Relaxed structures: K0.5Na0.5TaO3/Ba0.5Sr0.5GeO3 on CaSnO3(001)

Each layer is strained to the substrate's lattice, and an alloy is one ordered cell. In a superlattice, the layers' middles were held while the interfaces relaxed.

Bulk K0.5Na0.5TaO3, strained in its (001) plane, started from a⁻a⁻c⁻ tilts (K0.5Na0.5TaO3), relaxed in r2SCAN:
{"group": "P2/c", "cell": {"a": 5.593, "b": 5.593, "c": 7.942, "beta": 90.0}, "sites": [["K", "2e", 0, 0.5, 0.75], ["Na", "2f", 0.5, 0, 0.75], ["O", "2e", 0, 0.0002, 0.75], ["O", "2f", 0.5, 0.4998, 0.75], ["O", "4g", 0.2519, 0.2481, 0.4999], ["O", "4g", 0.2523, 0.2477, 0.0001], ["Ta", "2a", 0, 0, 0], ["Ta", "2b", 0.5, 0.5, 0]]}

Bulk Ba0.5Sr0.5GeO3, strained in its (001) plane, started from a⁻a⁻c⁻ tilts (Ba0.5Sr0.5GeO3), relaxed in r2SCAN:
{"group": "Pmma", "cell": {"a": 7.568, "b": 5.593, "c": 5.593}, "sites": [["Ba", "2f", 0.25, 0.5, 0.5], ["Ge", "2b", 0, 0.5, 0], ["Ge", "2c", 0, 0, 0.5], ["O", "2e", 0.25, 0, 0.4953], ["O", "2f", 0.25, 0.5, 0.0031], ["O", "8l", 0.0019, 0.2435, 0.7564], ["Sr", "2e", 0.25, 0, 0.0008]]}

A superlattice of the two layers (5 Ba, 11 Ge, 7 K, 6 Na, 72 O, 6 Sr and 13 Ta atoms), relaxed in r2SCAN:
120
Lattice="5.593 0 0 0 5.593 0 0 0 46.6222" pbc="T T T"
O 0.005 0 1.874
Ba 2.797 0 1.899
Sr 0.002 2.796 1.918
O 2.793 2.797 1.934
Ge 0 0 3.772
O 1.362 1.433 3.782
O 4.234 1.433 3.771
Ge 2.798 2.796 3.801
O 1.362 4.16 3.783
O 4.234 4.16 3.772
Ba 2.797 0 5.679
O 5.583 0.001 5.674
O 2.814 2.796 5.675
Sr 5.591 2.796 5.685
Ge 0 0 7.568
O 1.362 1.434 7.555
O 4.231 1.434 7.582
Ge 2.796 2.796 7.568
O 1.362 4.159 7.554
O 4.231 4.159 7.581
Ba 2.796 0 9.46
Sr 0.005 2.797 9.46
O 2.771 2.797 9.46
O 0.016 5.592 9.46
O 4.231 1.434 11.337
O 4.231 4.159 11.339
Ge 0 0 11.352
O 1.362 1.434 11.365
Ge 2.796 2.796 11.352
O 1.362 4.159 11.366
Ba 2.797 0 13.244
O 5.577 0.001 13.244
O 2.822 2.796 13.244
Sr 5.588 2.796 13.244
Ge 5.591 0 15.142
O 1.364 1.433 15.131
O 4.229 1.432 15.15
Ge 2.796 2.796 15.141
O 1.364 4.16 15.13
O 4.229 4.16 15.149
O 0.007 -0.001 17.033
Sr 0.002 2.796 17.02
O 2.783 2.797 17.033
Ba 2.796 0 17.067
Ge 0 0 18.924
O 1.35 1.445 18.941
O 4.241 1.446 18.932
Ge 2.796 2.796 18.924
O 1.35 4.148 18.941
O 4.241 4.147 18.933
K 2.796 0 20.747
Sr 5.592 2.796 20.674
O 5.589 0 20.817
O 2.799 2.796 20.817
Ta 5.592 0 22.783
O 1.376 1.42 22.787
O 4.216 1.42 22.79
Ta 2.796 2.796 22.783
O 1.376 4.173 22.787
O 4.215 4.173 22.79
O 0.001 0 24.771
K 2.796 0 24.773
Na 0.001 2.796 24.813
O 2.793 2.796 24.771
Ta -0.001 0 26.761
O 1.386 1.41 26.758
O 4.206 1.41 26.757
Ta 2.796 2.796 26.761
O 1.386 4.183 26.758
O 4.206 4.183 26.756
O 5.592 0 28.746
O 2.797 2.796 28.747
K 2.796 0 28.75
Na 5.592 2.796 28.762
Ta 0 0 30.739
O 1.386 1.41 30.739
O 4.207 1.41 30.739
Ta 2.796 2.796 30.739
O 1.386 4.183 30.739
O 4.207 4.183 30.739
O 0 0 32.724
K 2.796 0 32.724
Na 0 2.797 32.724
O 2.797 2.796 32.724
Ta 0 0 34.71
O 1.386 1.41 34.709
O 4.207 1.41 34.71
Ta 2.796 2.796 34.71
O 1.386 4.183 34.709
O 4.207 4.183 34.71
O 0 0 36.695
K 2.797 0 36.695
Na 0 2.796 36.695
O 2.796 2.797 36.695
Ta 0.001 0 38.709
O 1.389 1.411 38.679
O 4.206 1.411 38.679
Ta 2.797 2.796 38.66
O 1.389 4.182 38.678
O 4.206 4.182 38.679
O 0.002 0 40.677
K 2.797 0 40.666
Na 0 2.797 40.682
O 2.797 2.797 40.652
O 1.39 1.411 42.645
O 4.206 1.411 42.643
Ta 2.797 2.796 42.597
O 1.39 4.183 42.645
O 4.207 4.182 42.643
Ta 0.001 0 42.708
K 2.798 0 44.629
O 2.8 2.796 44.603
O 0 0 44.663
Na 0.001 2.797 44.69
Ge 0.002 0 46.532
Ta 2.798 2.797 46.509
O 1.358 1.398 46.587
O 4.237 1.398 46.59
O 1.358 4.195 46.587
O 4.237 4.195 46.59
